Relaxed surfaces of LiIrSe2 (P-3m1)

Miller indices refer to the conventional cell with roughly a = 3.8 Å, c = 5.8 Å. A slab's termination, or an adsorbate's site, needn't be the most stable one. Unless it was free, the lattice is the bulk crystal's, which may come from another functional.

A (10-12) slab (7 Ir, 7 Li and 14 Se atoms), relaxed in r2SCAN+rVV10:
28
Lattice="3.7929 0 0 0 8.7119 0 0 0 27.6939" pbc="T T F"
Se 1.896 0.256 7.177
Ir 0 1.883 7.487
Se 1.896 3.503 7.491
Li 1.896 6.134 7.583
Se 0 6.532 9.349
Li 0 3.809 9.413
Ir 1.896 8.193 9.6
Se 0 1.068 9.736
Se 1.896 4.004 11.469
Li 1.896 1.313 11.72
Ir 0 5.643 11.706
Se 1.896 7.286 11.953
Se 0 1.527 13.627
Ir 1.896 3.16 13.847
Li 0 7.516 13.847
Se 0 4.793 14.067
Se 1.896 7.746 15.741
Ir 0 0.677 15.988
Li 1.896 5.007 15.973
Se 1.896 2.316 16.225
Se 0 5.252 17.958
Ir 1.896 6.839 18.094
Li 0 2.51 18.281
Se 0 8.5 18.345
Li 1.896 0.186 20.111
Se 1.896 2.816 20.203
Ir 0 4.436 20.207
Se 1.896 6.064 20.517

A (10-10) slab (5 Ir, 5 Li and 10 Se atoms), relaxed in r2SCAN+rVV10:
20
Lattice="3.7929 0 0 0 5.7218 0 0 0 29.6488" pbc="T T F"
Se 0 4.077 7.164
Li 1.896 0.041 8.101
Ir 1.896 2.992 8.3
Se 0 1.65 9.312
Se 1.896 4.078 10.448
Li 0 0.062 11.479
Ir 0 2.901 11.534
Se 1.896 1.629 12.627
Se 0 4.111 13.739
Li 1.896 0 14.824
Ir 1.896 2.861 14.824
Se 0 1.611 15.91
Se 1.896 4.093 17.022
Ir 0 2.821 18.115
Li 0 5.659 18.169
Se 1.896 1.644 19.201
Se 0 4.072 20.337
Ir 1.896 2.729 21.349
Li 1.896 5.68 21.547
Se 0 1.645 22.485

A (10-11) slab (10 Ir, 10 Li and 20 Se atoms), relaxed in r2SCAN+rVV10:
40
Lattice="6.8647 0 0 -2.0956 7.2906 0 0 0 28.5635" pbc="T T F"
Li 4.669 7.263 7.643
Se 3.394 2.94 8.184
Se 2.326 6.599 8.16
Ir 2.448 0.722 8.685
Ir 1.433 4.347 8.69
Se 0.379 2.114 8.934
Se -0.675 5.694 8.921
Li 4.826 1.447 9.87
Li 3.815 4.98 9.852
Se 2.374 0.679 11.089
Se 1.343 4.335 11.097
Ir 0.355 2.074 11.47
Ir -0.695 5.721 11.465
Se 5.112 3.441 11.769
Se 4.063 7.09 11.76
Li 2.725 2.759 12.842
Li 1.681 6.401 12.839
Se 0.281 2.053 13.988
Se -0.767 5.699 13.983
Ir 5.058 3.428 14.285
Ir 4.01 7.072 14.278
Se 4.018 1.156 14.575
Se 2.971 4.8 14.58
Li 1.574 0.45 15.721
Li 0.522 4.098 15.724
Se 5.005 3.41 16.803
Se 3.956 7.058 16.795
Ir 3.944 1.135 17.094
Ir 2.899 4.778 17.098
Se 1.925 2.53 17.474
Se 0.861 6.165 17.466
Li 6.338 1.762 18.694
Li 5.253 5.519 18.712
Se 3.921 1.095 19.63
Se 2.879 4.805 19.642
Ir 1.851 2.487 19.879
Ir 0.771 6.153 19.874
Se 0.906 0.269 20.38
Se -0.122 3.9 20.403
Li 4.399 3.237 20.92

A (20-21) slab (14 Ir, 14 Li and 28 Se atoms), relaxed in r2SCAN+rVV10:
56
Lattice="7.5858 0 0 1.8964 11.9056 0 0 0 25.3704" pbc="T T F"
Se 1.889 4.281 7.274
Se 5.695 4.286 7.279
Li 7.585 0.028 7.635
Ir 3.793 2.93 8.068
Ir 7.585 2.907 8.07
Se 1.924 1.349 8.628
Se 5.661 1.349 8.628
Li 3.785 5.604 8.593
Li 7.592 5.611 8.595
Se 1.896 9.627 8.69
Se 5.689 9.64 8.707
Ir 3.806 8.339 9.576
Ir 7.571 8.341 9.577
Li 3.856 11.042 10.122
Li 7.52 11.043 10.122
Se 1.895 6.782 10.196
Se 5.689 6.807 10.204
Se 3.795 3.342 10.434
Se 7.583 3.327 10.431
Ir 1.895 1.889 11.122
Ir 5.691 1.886 11.125
Se 3.792 0.353 11.795
Se 7.587 0.353 11.789
Li 1.897 4.636 11.866
Li 5.689 4.623 11.894
Se 3.791 8.801 11.966
Se 7.588 8.802 11.967
Ir 1.897 7.343 12.684
Ir 5.689 7.343 12.687
Se 3.795 5.885 13.405
Se 7.584 5.885 13.403
Li 1.897 10.064 13.476
Li 5.689 10.051 13.504
Se 1.898 2.428 13.575
Se 5.688 2.428 13.581
Ir 3.795 0.892 14.249
Ir 7.584 0.895 14.246
Se 3.79 11.344 14.936
Se 7.589 11.36 14.939
Li 3.729 3.645 15.248
Li 7.652 3.644 15.248
Se 1.897 7.88 15.166
Se 5.69 7.905 15.174
Ir 3.78 6.347 15.795
Ir 7.601 6.346 15.794
Se 3.766 1.431 16.742
Se 7.614 1.432 16.742
Se 1.897 5.046 16.663
Se 5.69 5.06 16.681
Li 3.801 9.082 16.778
Li 7.58 9.075 16.775
Ir 3.793 11.757 17.302
Ir 7.587 11.779 17.3
Li 5.69 2.753 17.736
Se 1.89 10.401 18.091
Se 5.697 10.405 18.096

A (03-31) slab (10 Ir, 10 Li and 20 Se atoms), relaxed in r2SCAN+rVV10 with the first 17 atoms held:
40
Lattice="3.7929 0 0 -1.8964 17.4767 0 0 0 26.615" pbc="T T F"
Li 0 6.855 11.157
Se 0 16.912 11.462
Ir 0 4.045 11.694
Se 1.896 8.654 11.927
Li 0 1.235 12.232
Se 0 11.293 12.537
Ir 1.896 15.902 12.77
Se 1.896 3.034 13.003
Li 1.896 13.092 13.307
Se 0 5.673 13.612
Ir 1.896 10.282 13.845
Se 0 14.891 14.078
Li 1.896 7.472 14.383
Se 0 0.053 14.688
Ir 1.896 4.662 14.921
Se 0 9.271 15.153
Li 1.896 1.852 15.458
Se 0.001 3.979 7.131
Se 1.897 16.255 8.233
Ir 1.897 3.417 8.483
Li 1.898 0.63 8.694
Se 1.896 10.602 9.331
Ir -0.001 15.427 9.559
Se 0 2.358 9.832
Li 0.005 12.473 9.909
Se 1.896 5.016 10.36
Ir 0 9.772 10.655
Se 1.896 14.291 10.803
Se 1.897 11.909 15.815
Ir 0 16.465 15.977
Se 0 3.656 16.184
Li 0.001 13.775 16.65
Se 1.896 6.285 16.915
Ir 0.001 10.774 17.048
Se 1.897 15.689 17.339
Li -0.005 8.14 17.723
Ir -0.001 5.097 18.091
Se 1.896 9.932 18.38
Li -0.001 2.474 18.642
Se 1.896 4.055 19.316

A (03-31) slab (10 Ir, 10 Li and 20 Se atoms), relaxed in r2SCAN+rVV10 with the first 17 atoms held:
40
Lattice="3.7929 0 0 -1.8964 17.4767 0 0 0 26.615" pbc="T T F"
Li 0 6.855 11.157
Se 0 16.912 11.462
Ir 0 4.045 11.694
Se 1.896 8.654 11.927
Li 0 1.235 12.232
Se 0 11.293 12.537
Ir 1.896 15.902 12.77
Se 1.896 3.034 13.003
Li 1.896 13.092 13.307
Se 0 5.673 13.612
Ir 1.896 10.282 13.845
Se 0 14.891 14.078
Li 1.896 7.472 14.383
Se 0 0.053 14.688
Ir 1.896 4.662 14.921
Se 0 9.271 15.153
Li 1.896 1.852 15.458
Se 0 4.153 7.188
Se 1.897 16.27 8.244
Ir 1.896 3.446 8.494
Li 1.897 0.633 8.782
Se 1.896 10.6 9.33
Ir 0 15.425 9.562
Se 0 2.363 9.816
Li 0 12.467 9.918
Se 1.896 5.006 10.371
Ir 0 9.769 10.655
Se 1.896 14.287 10.803
Se 1.896 11.908 15.813
Ir 0 16.464 15.978
Se 0 3.658 16.186
Li -0.001 13.779 16.658
Se 1.896 6.289 16.909
Ir 0 10.775 17.048
Se 1.896 15.695 17.342
Li 0 8.142 17.73
Ir 0 5.107 18.091
Se 1.896 9.931 18.38
Li 0 2.492 18.653
Se 1.896 4.074 19.323
